Relaxed surfaces of LiPd (P-6m2)

Miller indices refer to the conventional cell with roughly a = 2.8 Å, c = 4.1 Å. A slab's termination, or an adsorbate's site, needn't be the most stable one. Unless it was free, the lattice is the bulk crystal's, which may come from another functional.

A (0001) slab (6 Li and 6 Pd atoms), relaxed in RPBE:
12
Lattice="2.833 0 0 0 4.9068 0 0 0 26.9138" pbc="T T F"
Li 0 4.793 7.364
Pd 0 1.68 9.195
Pd 1.416 4.087 9.287
Li 0 0.058 11.332
Li 1.416 2.446 11.341
Pd 1.416 4.11 13.443
Pd 0 1.656 13.471
Li 1.416 2.512 15.581
Li 0 4.899 15.572
Pd 0 1.634 17.626
Pd 1.416 4.134 17.718
Li 1.416 2.339 19.55

A (0001) slab with S added as an adsorbate (24 Li, 24 Pd and 1 S atoms), relaxed in RPBE with the first 28 atoms held:
49
Lattice="5.6659 4.9068 0 -5.6659 4.9068 0 0 0 26.9138" pbc="T T F"
Li -2.833 4.793 6.114
Li 0 4.793 6.114
Li 2.833 4.793 6.114
Li 0 9.7 6.114
Pd 0 1.68 7.945
Pd -2.833 6.587 7.945
Pd 0 6.587 7.945
Pd 2.833 6.587 7.945
Pd -4.249 4.087 8.037
Pd -1.416 4.087 8.037
Pd 1.416 4.087 8.037
Pd 4.249 4.087 8.037
Li 0 0.058 10.082
Li -1.416 2.446 10.091
Li 1.416 2.446 10.091
Li -2.833 4.965 10.082
Li 0 4.965 10.082
Li 2.833 4.965 10.082
Li -1.416 7.353 10.091
Li 1.416 7.353 10.091
Pd 0 1.656 12.221
Pd -4.249 4.11 12.193
Pd -1.416 4.11 12.193
Pd 1.416 4.11 12.193
Pd 4.249 4.11 12.193
Pd -2.833 6.563 12.221
Pd 0 6.563 12.221
Pd 2.833 6.563 12.221
Li 1.431 2.469 14.321
Li -5.634 4.906 14.348
Li -0.032 4.906 14.348
Li 2.833 4.951 14.291
Li -1.431 7.376 14.321
Li -1.402 2.493 14.362
Li -2.833 4.874 14.374
Li 1.402 7.4 14.362
Pd 1.426 4.106 16.33
Pd 4.239 4.106 16.33
Pd 0.005 1.649 16.438
Pd -2.833 6.526 16.392
Pd -0.005 6.556 16.438
Pd 2.833 6.581 16.395
Pd -4.261 4.1 16.47
Pd -1.405 4.1 16.47
Li 1.435 2.662 18.515
Li 1.431 5.548 18.516
Li 4.235 5.548 18.516
Li -1.435 7.569 18.515
S 2.833 4.106 19.678

A (0001) slab with S added as an adsorbate (24 Li, 24 Pd and 1 S atoms), relaxed in RPBE with the first 28 atoms held:
49
Lattice="5.6659 4.9068 0 -5.6659 4.9068 0 0 0 26.9138" pbc="T T F"
Li -2.833 4.793 6.114
Li 0 4.793 6.114
Li 2.833 4.793 6.114
Li 0 9.7 6.114
Pd 0 1.68 7.945
Pd -2.833 6.587 7.945
Pd 0 6.587 7.945
Pd 2.833 6.587 7.945
Pd -4.249 4.087 8.037
Pd -1.416 4.087 8.037
Pd 1.416 4.087 8.037
Pd 4.249 4.087 8.037
Li 0 0.058 10.082
Li -1.416 2.446 10.091
Li 1.416 2.446 10.091
Li -2.833 4.965 10.082
Li 0 4.965 10.082
Li 2.833 4.965 10.082
Li -1.416 7.353 10.091
Li 1.416 7.353 10.091
Pd 0 1.656 12.221
Pd -4.249 4.11 12.193
Pd -1.416 4.11 12.193
Pd 1.416 4.11 12.193
Pd 4.249 4.11 12.193
Pd -2.833 6.563 12.221
Pd 0 6.563 12.221
Pd 2.833 6.563 12.221
Li -1.433 2.482 14.336
Li 1.416 2.511 14.307
Li -5.635 4.923 14.321
Li -2.864 4.923 14.321
Li -1.4 7.389 14.336
Li 0.013 4.941 14.356
Li 2.82 4.941 14.356
Li 1.416 7.375 14.396
Pd -0.013 1.663 16.352
Pd 1.416 4.086 16.409
Pd -1.448 4.152 16.366
Pd 4.281 4.152 16.366
Pd -2.82 6.569 16.352
Pd -4.249 4.122 16.461
Pd -0.005 6.584 16.48
Pd 2.838 6.584 16.48
Li -0.56 3.175 18.507
Li 3.393 3.175 18.507
Li -4.249 6.073 18.532
Li 1.416 5.353 18.625
S 1.416 3.234 19.679

A (0001) slab (24 Li and 24 Pd atoms), relaxed in RPBE with the first 28 atoms held:
48
Lattice="5.6659 4.9068 0 -5.6659 4.9068 0 0 0 26.9138" pbc="T T F"
Li -2.833 4.793 6.114
Li 0 4.793 6.114
Li 2.833 4.793 6.114
Li 0 9.7 6.114
Pd 0 1.68 7.945
Pd -2.833 6.587 7.945
Pd 0 6.587 7.945
Pd 2.833 6.587 7.945
Pd -4.249 4.087 8.037
Pd -1.416 4.087 8.037
Pd 1.416 4.087 8.037
Pd 4.249 4.087 8.037
Li 0 0.058 10.082
Li -1.416 2.446 10.091
Li 1.416 2.446 10.091
Li -2.833 4.965 10.082
Li 0 4.965 10.082
Li 2.833 4.965 10.082
Li -1.416 7.353 10.091
Li 1.416 7.353 10.091
Pd 0 1.656 12.221
Pd -4.249 4.11 12.193
Pd -1.416 4.11 12.193
Pd 1.416 4.11 12.193
Pd 4.249 4.11 12.193
Pd -2.833 6.563 12.221
Pd 0 6.563 12.221
Pd 2.833 6.563 12.221
Li 0.017 0.015 14.306
Li -1.42 2.49 14.322
Li 1.416 2.49 14.342
Li -2.85 4.922 14.306
Li -0.005 4.925 14.347
Li 2.838 4.925 14.347
Li 1.416 7.343 14.335
Li -1.413 7.397 14.322
Pd 0.01 1.656 16.42
Pd -4.249 4.033 16.372
Pd -1.461 4.148 16.389
Pd 4.294 4.148 16.389
Pd -2.843 6.563 16.42
Pd -0.062 6.572 16.416
Pd 2.895 6.572 16.416
Pd 1.416 4.124 16.534
Li -4.249 5.468 18.325
Li 1.416 6.117 18.335
Li -0.3 3.269 18.375
Li 3.133 3.269 18.375
